Relaxed surfaces of ZrHfO4 (P21/c)

Miller indices refer to the conventional cell with roughly a = 10.1 Å, b = 5.3 Å, c = 5.1 Å, beta = 90.0°. A slab's termination, or an adsorbate's site, needn't be the most stable one. Unless it was free, the lattice is the bulk crystal's, which may come from another functional.

A (211) slab (12 Hf, 48 O and 12 Zr atoms), relaxed in r2SCAN:
72
Lattice="7.3056 0 0 -0.2609 12.4113 0 0 0 23.3714" pbc="T T F"
O 4.187 8.785 7.588
O 3.542 1.372 7.756
O 1.41 7.527 7.784
O 2.273 10.956 7.828
O 6.319 4.575 7.949
O 2.603 4.794 8.042
O 5.997 11.199 7.997
O 0.644 1.484 8.422
O 6.062 7.061 8.508
Zr 0.611 5.914 8.579
Hf 3.942 12.049 8.552
Zr 2.544 2.831 8.717
Hf 2.535 8.891 8.68
Hf 5.767 9.17 8.707
Hf 0.59 11.796 8.727
Zr 4.529 5.669 8.803
Zr 6.412 2.794 9.002
O 4.42 3.566 9.336
O 0.555 9.724 9.3
O 0.78 3.84 9.614
O 5.382 0.927 9.687
O 3.33 7.098 9.68
O 4.276 10.201 9.711
O 2.329 12.312 9.927
O 0.636 6.516 10.514
O 5.24 5.493 10.742
O -0.222 11.702 10.668
O 2.662 2.468 10.821
O 6.047 8.716 10.802
O 2.416 9.07 10.987
O 6.306 2.819 11.107
Zr 4.303 3.711 11.544
O 2.595 4.917 11.465
Hf 0.507 9.854 11.454
Zr 6.135 0.663 11.613
Hf 2.432 6.976 11.602
Zr 2.765 0.57 11.827
Zr 0.933 3.618 11.758
Hf 4.376 9.716 11.77
Hf 6.301 6.839 11.917
O 4.213 11.776 11.906
O 0.762 1.462 12.265
O 4.392 7.623 12.384
O 4.406 1.814 12.55
O 0.76 7.977 12.569
O 1.568 11.2 12.629
O 7.03 4.99 12.703
O 6.172 10.177 12.857
O 4.479 4.381 13.444
O 1.686 3.355 13.685
O 2.532 6.492 13.661
O 3.478 9.594 13.692
O 6.289 0.441 13.757
O 2.649 0.715 14.035
O 6.252 6.969 14.071
Zr 0.656 1.487 14.37
Hf 6.218 4.897 14.645
Zr 2.278 11.024 14.569
Zr 4.524 1.451 14.655
Hf 1.04 7.523 14.665
Hf 4.272 7.802 14.691
Hf 2.866 4.643 14.819
Zr 6.197 10.778 14.792
O 6.424 2.798 14.949
O 0.745 9.632 14.863
O 4.204 11.898 15.33
O 0.81 5.494 15.374
O 0.489 12.118 15.422
O 4.534 5.737 15.544
O 3.527 2.909 15.615
O 5.397 9.166 15.587
O 2.621 7.908 15.784

A (211) slab with F added as an adsorbate (1 F, 12 Hf, 48 O and 12 Zr atoms, net moment 1 μB), relaxed in r2SCAN with the first 43 atoms held:
73
Lattice="7.3056 0 0 -0.2609 12.4113 0 0 0 23.3714" pbc="T T F"
O 4.187 8.785 6.338
O 3.542 1.372 6.506
O 1.41 7.527 6.534
O 2.273 10.956 6.578
O 6.319 4.575 6.699
O 5.997 11.199 6.747
O 2.603 4.794 6.792
O 0.644 1.484 7.172
Zr 0.611 5.914 7.329
O 6.062 7.061 7.258
Hf 3.942 12.049 7.302
Hf 2.535 8.891 7.43
Zr 2.544 2.831 7.467
Hf 5.767 9.17 7.457
Hf 0.59 11.796 7.477
Zr 4.529 5.669 7.553
Zr 6.412 2.794 7.752
O 4.42 3.566 8.086
O 0.555 9.724 8.05
O 5.382 0.927 8.437
O 0.78 3.84 8.364
O 3.33 7.098 8.43
O 4.276 10.201 8.461
O 2.329 12.312 8.677
O 0.636 6.516 9.264
O -0.222 11.702 9.418
O 5.24 5.493 9.492
O 2.662 2.468 9.571
O 6.047 8.716 9.552
O 2.416 9.07 9.737
O 6.306 2.819 9.857
O 2.595 4.917 10.215
Hf 0.507 9.854 10.204
Zr 4.303 3.711 10.294
Zr 6.135 0.663 10.363
Hf 2.432 6.976 10.352
Zr 0.933 3.618 10.508
Hf 4.376 9.716 10.52
Zr 2.765 0.57 10.577
Hf 6.301 6.839 10.667
O 4.213 11.776 10.656
O 0.762 1.462 11.015
O 4.392 7.623 11.134
O 4.399 1.823 11.293
O 0.75 7.967 11.312
O 1.596 11.16 11.379
O 7.052 5.019 11.47
O 6.19 10.153 11.635
O 4.461 4.502 12.145
O 1.771 3.355 12.389
O 2.532 6.53 12.447
O 6.265 0.435 12.534
O 3.52 9.571 12.467
O 2.668 0.705 12.806
O 6.242 6.985 12.806
Zr 0.698 1.497 13.239
Zr 2.289 11.017 13.323
Zr 4.554 1.466 13.37
O 6.347 2.83 13.446
Hf 6.158 4.853 13.383
Hf 0.96 7.454 13.363
Hf 4.334 7.779 13.38
Zr 6.067 10.835 13.548
Hf 2.834 4.61 13.573
O 0.973 9.45 13.742
O 0.775 5.471 14.111
O 4.221 11.833 14.082
O 0.463 11.923 14.073
O 3.762 3.02 14.321
O 4.477 5.831 14.283
O 5.435 9.115 14.323
O 2.586 7.884 14.637
F 1.175 2.213 14.984

A (211) slab with F added as an adsorbate (1 F, 12 Hf, 48 O and 12 Zr atoms, net moment 1 μB), relaxed in r2SCAN with the first 43 atoms held:
73
Lattice="7.3056 0 0 -0.2609 12.4113 0 0 0 23.3714" pbc="T T F"
O 4.187 8.785 6.338
O 3.542 1.372 6.506
O 1.41 7.527 6.534
O 2.273 10.956 6.578
O 6.319 4.575 6.699
O 5.997 11.199 6.747
O 2.603 4.794 6.792
O 0.644 1.484 7.172
Zr 0.611 5.914 7.329
O 6.062 7.061 7.258
Hf 3.942 12.049 7.302
Hf 2.535 8.891 7.43
Zr 2.544 2.831 7.467
Hf 5.767 9.17 7.457
Hf 0.59 11.796 7.477
Zr 4.529 5.669 7.553
Zr 6.412 2.794 7.752
O 4.42 3.566 8.086
O 0.555 9.724 8.05
O 5.382 0.927 8.437
O 0.78 3.84 8.364
O 3.33 7.098 8.43
O 4.276 10.201 8.461
O 2.329 12.312 8.677
O 0.636 6.516 9.264
O -0.222 11.702 9.418
O 5.24 5.493 9.492
O 2.662 2.468 9.571
O 6.047 8.716 9.552
O 2.416 9.07 9.737
O 6.306 2.819 9.857
O 2.595 4.917 10.215
Hf 0.507 9.854 10.204
Zr 4.303 3.711 10.294
Zr 6.135 0.663 10.363
Hf 2.432 6.976 10.352
Zr 0.933 3.618 10.508
Hf 4.376 9.716 10.52
Zr 2.765 0.57 10.577
Hf 6.301 6.839 10.667
O 4.213 11.776 10.656
O 0.762 1.462 11.015
O 4.392 7.623 11.134
O 4.411 1.827 11.318
O 0.75 7.974 11.307
O 1.579 11.186 11.359
O 7.074 5.051 11.453
O 6.176 10.131 11.662
O 4.47 4.512 12.146
O 1.732 3.351 12.412
O 2.532 6.545 12.445
O 3.434 9.501 12.43
O 6.289 0.38 12.456
O 2.644 0.737 12.842
O 6.247 7.007 12.807
Zr 0.615 1.43 13.142
O 6.454 2.91 13.34
Zr 2.282 11.019 13.295
Hf 6.195 4.902 13.364
Hf 0.961 7.494 13.357
Hf 4.322 7.788 13.367
Zr 4.608 1.436 13.506
Hf 2.858 4.632 13.523
Zr 6.09 10.83 13.584
O 0.903 9.476 13.754
O 4.161 11.707 13.954
O 0.787 5.497 14.114
O 0.501 11.965 14.078
O 3.634 2.986 14.34
O 4.483 5.83 14.279
O 5.403 9.123 14.328
O 2.588 7.877 14.647
F 6.035 1.071 14.943

A (211) slab with F added as an adsorbate (1 F, 12 Hf, 48 O and 12 Zr atoms, net moment 1 μB), relaxed in r2SCAN with the first 43 atoms held:
73
Lattice="7.3056 0 0 -0.2609 12.4113 0 0 0 23.3714" pbc="T T F"
O 4.187 8.785 6.338
O 3.542 1.372 6.506
O 1.41 7.527 6.534
O 2.273 10.956 6.578
O 6.319 4.575 6.699
O 5.997 11.199 6.747
O 2.603 4.794 6.792
O 0.644 1.484 7.172
Zr 0.611 5.914 7.329
O 6.062 7.061 7.258
Hf 3.942 12.049 7.302
Hf 2.535 8.891 7.43
Zr 2.544 2.831 7.467
Hf 5.767 9.17 7.457
Hf 0.59 11.796 7.477
Zr 4.529 5.669 7.553
Zr 6.412 2.794 7.752
O 4.42 3.566 8.086
O 0.555 9.724 8.05
O 5.382 0.927 8.437
O 0.78 3.84 8.364
O 3.33 7.098 8.43
O 4.276 10.201 8.461
O 2.329 12.312 8.677
O 0.636 6.516 9.264
O -0.222 11.702 9.418
O 5.24 5.493 9.492
O 2.662 2.468 9.571
O 6.047 8.716 9.552
O 2.416 9.07 9.737
O 6.306 2.819 9.857
O 2.595 4.917 10.215
Hf 0.507 9.854 10.204
Zr 4.303 3.711 10.294
Zr 6.135 0.663 10.363
Hf 2.432 6.976 10.352
Zr 0.933 3.618 10.508
Hf 4.376 9.716 10.52
Zr 2.765 0.57 10.577
Hf 6.301 6.839 10.667
O 4.213 11.776 10.656
O 0.762 1.462 11.015
O 4.392 7.623 11.134
O 4.413 1.797 11.279
O 0.755 7.977 11.303
O 7.06 5.021 11.439
O 1.567 11.182 11.383
O 6.175 10.148 11.635
O 4.525 4.398 12.151
O 6.323 0.41 12.491
O 1.635 3.359 12.502
O 2.527 6.546 12.492
O 3.442 9.544 12.452
O 2.665 0.695 12.779
O 6.223 7.021 12.76
Zr 0.68 1.494 13.114
Zr 2.292 11.029 13.319
Zr 4.569 1.422 13.365
Hf 6.159 4.853 13.365
Hf 0.932 7.506 13.355
Hf 4.321 7.758 13.352
Zr 6.172 10.791 13.564
O 6.432 2.772 13.671
O 0.83 9.567 13.703
Hf 2.78 4.635 13.806
O 4.238 11.815 14.046
O 0.645 5.596 14.058
O 4.523 5.829 14.238
O 0.501 12.075 14.157
O 3.656 2.853 14.264
O 5.399 9.132 14.301
O 2.572 7.913 14.653
F 2.413 4.664 15.679

A (211) slab with F added as an adsorbate (1 F, 12 Hf, 48 O and 12 Zr atoms, net moment 1 μB), relaxed in r2SCAN with the first 43 atoms held:
73
Lattice="7.3056 0 0 -0.2609 12.4113 0 0 0 23.3714" pbc="T T F"
O 4.187 8.785 6.338
O 3.542 1.372 6.506
O 1.41 7.527 6.534
O 2.273 10.956 6.578
O 6.319 4.575 6.699
O 5.997 11.199 6.747
O 2.603 4.794 6.792
O 0.644 1.484 7.172
Zr 0.611 5.914 7.329
O 6.062 7.061 7.258
Hf 3.942 12.049 7.302
Hf 2.535 8.891 7.43
Zr 2.544 2.831 7.467
Hf 5.767 9.17 7.457
Hf 0.59 11.796 7.477
Zr 4.529 5.669 7.553
Zr 6.412 2.794 7.752
O 4.42 3.566 8.086
O 0.555 9.724 8.05
O 5.382 0.927 8.437
O 0.78 3.84 8.364
O 3.33 7.098 8.43
O 4.276 10.201 8.461
O 2.329 12.312 8.677
O 0.636 6.516 9.264
O -0.222 11.702 9.418
O 5.24 5.493 9.492
O 2.662 2.468 9.571
O 6.047 8.716 9.552
O 2.416 9.07 9.737
O 6.306 2.819 9.857
O 2.595 4.917 10.215
Hf 0.507 9.854 10.204
Zr 4.303 3.711 10.294
Zr 6.135 0.663 10.363
Hf 2.432 6.976 10.352
Zr 0.933 3.618 10.508
Hf 4.376 9.716 10.52
Zr 2.765 0.57 10.577
Hf 6.301 6.839 10.667
O 4.213 11.776 10.656
O 0.762 1.462 11.015
O 4.392 7.623 11.134
O 4.438 1.783 11.278
O 0.751 7.977 11.327
O 1.573 11.207 11.389
O 7.028 4.988 11.465
O 6.171 10.173 11.606
O 4.458 4.346 12.205
O 1.883 3.34 12.291
O 2.48 6.438 12.428
O 3.455 9.572 12.436
O 6.335 0.419 12.526
O 2.723 0.736 12.824
O 6.203 6.952 12.828
Zr 0.773 1.577 13.227
Zr 4.676 1.331 13.31
Zr 2.276 11.021 13.319
Hf 6.088 4.887 13.373
Hf 0.997 7.519 13.411
Hf 4.234 7.789 13.445
Zr 6.227 10.757 13.542
O 6.401 2.794 13.6
Hf 2.654 4.635 13.636
O 0.741 9.629 13.611
O 0.746 5.51 14.108
O 4.262 11.85 14.062
O 0.538 12.115 14.159
O 4.415 5.7 14.296
O 5.391 9.142 14.32
F 3.844 2.909 14.425
O 2.577 7.906 14.528
O 1.528 3.013 14.758

A (211) slab (12 Hf, 48 O and 12 Zr atoms), relaxed in HSE06+D4 with the first 43 atoms held:
72
Lattice="7.3056 0 0 -0.2609 12.4113 0 0 0 23.3714" pbc="T T F"
O 4.187 8.785 6.338
O 3.542 1.372 6.506
O 1.41 7.527 6.534
O 2.273 10.956 6.578
O 6.319 4.575 6.699
O 5.997 11.199 6.747
O 2.603 4.794 6.792
O 0.644 1.484 7.172
Zr 0.611 5.914 7.329
O 6.062 7.061 7.258
Hf 3.942 12.049 7.302
Hf 2.535 8.891 7.43
Zr 2.544 2.831 7.467
Hf 5.767 9.17 7.457
Hf 0.59 11.796 7.477
Zr 4.529 5.669 7.553
Zr 6.412 2.794 7.752
O 4.42 3.566 8.086
O 0.555 9.724 8.05
O 5.382 0.927 8.437
O 0.78 3.84 8.364
O 3.33 7.098 8.43
O 4.276 10.201 8.461
O 2.329 12.312 8.677
O 0.636 6.516 9.264
O -0.222 11.702 9.418
O 5.24 5.493 9.492
O 2.662 2.468 9.571
O 6.047 8.716 9.552
O 2.416 9.07 9.737
O 6.306 2.819 9.857
O 2.595 4.917 10.215
Hf 0.507 9.854 10.204
Zr 4.303 3.711 10.294
Zr 6.135 0.663 10.363
Hf 2.432 6.976 10.352
Zr 0.933 3.618 10.508
Hf 4.376 9.716 10.52
Zr 2.765 0.57 10.577
Hf 6.301 6.839 10.667
O 4.213 11.776 10.656
O 0.762 1.462 11.015
O 4.392 7.623 11.134
O 4.409 1.809 11.281
O 0.759 7.973 11.311
O 7.035 4.986 11.44
O 1.578 11.207 11.361
O 6.174 10.184 11.594
O 4.485 4.379 12.172
O 1.678 3.349 12.419
O 2.534 6.497 12.402
O 3.472 9.595 12.428
O 6.289 0.446 12.486
O 2.65 0.718 12.758
O 6.255 6.961 12.806
Zr 0.657 1.485 13.091
Zr 2.279 11.031 13.284
Zr 4.527 1.443 13.368
Hf 6.228 4.89 13.373
Hf 1.042 7.53 13.401
Hf 4.273 7.801 13.421
Hf 2.875 4.64 13.539
Zr 6.205 10.778 13.514
O 0.754 9.644 13.58
O 6.432 2.788 13.661
O 4.201 11.902 14.034
O 0.811 5.496 14.099
O 0.494 12.117 14.124
O 3.544 2.903 14.318
O 4.535 5.733 14.261
O 5.413 9.173 14.294
O 2.623 7.913 14.511

A (211) slab with F added as an adsorbate (1 F, 12 Hf, 48 O and 12 Zr atoms, net moment 1 μB), relaxed in HSE06+D4 with the first 43 atoms held:
73
Lattice="7.3056 0 0 -0.2609 12.4113 0 0 0 23.3714" pbc="T T F"
O 4.187 8.785 6.338
O 3.542 1.372 6.506
O 1.41 7.527 6.534
O 2.273 10.956 6.578
O 6.319 4.575 6.699
O 5.997 11.199 6.747
O 2.603 4.794 6.792
O 0.644 1.484 7.172
Zr 0.611 5.914 7.329
O 6.062 7.061 7.258
Hf 3.942 12.049 7.302
Hf 2.535 8.891 7.43
Zr 2.544 2.831 7.467
Hf 5.767 9.17 7.457
Hf 0.59 11.796 7.477
Zr 4.529 5.669 7.553
Zr 6.412 2.794 7.752
O 4.42 3.566 8.086
O 0.555 9.724 8.05
O 5.382 0.927 8.437
O 0.78 3.84 8.364
O 3.33 7.098 8.43
O 4.276 10.201 8.461
O 2.329 12.312 8.677
O 0.636 6.516 9.264
O -0.222 11.702 9.418
O 5.24 5.493 9.492
O 2.662 2.468 9.571
O 6.047 8.716 9.552
O 2.416 9.07 9.737
O 6.306 2.819 9.857
O 2.595 4.917 10.215
Hf 0.507 9.854 10.204
Zr 4.303 3.711 10.294
Zr 6.135 0.663 10.363
Hf 2.432 6.976 10.352
Zr 0.933 3.618 10.508
Hf 4.376 9.716 10.52
Zr 2.765 0.57 10.577
Hf 6.301 6.839 10.667
O 4.213 11.776 10.656
O 0.762 1.462 11.015
O 4.392 7.623 11.134
O 4.397 1.819 11.272
O 0.747 7.964 11.306
O 1.611 11.161 11.36
O 7.055 5.016 11.456
O 6.193 10.164 11.62
O 4.467 4.498 12.125
O 1.759 3.356 12.375
O 2.538 6.551 12.445
O 6.254 0.447 12.509
O 3.538 9.577 12.462
O 2.662 0.708 12.78
O 6.25 6.98 12.794
Zr 0.691 1.487 13.21
Zr 4.546 1.469 13.334
Zr 2.282 11.014 13.288
O 6.345 2.82 13.417
Hf 6.175 4.843 13.362
Hf 0.958 7.467 13.352
Hf 4.349 7.776 13.361
Hf 2.845 4.614 13.538
Zr 6.039 10.85 13.514
O 1.034 9.44 13.726
O 4.216 11.844 14.039
O 0.447 11.909 14.005
O 0.781 5.475 14.086
O 3.756 3.013 14.277
O 4.491 5.823 14.25
O 5.462 9.121 14.283
O 2.608 7.86 14.652
F 1.153 2.171 14.962
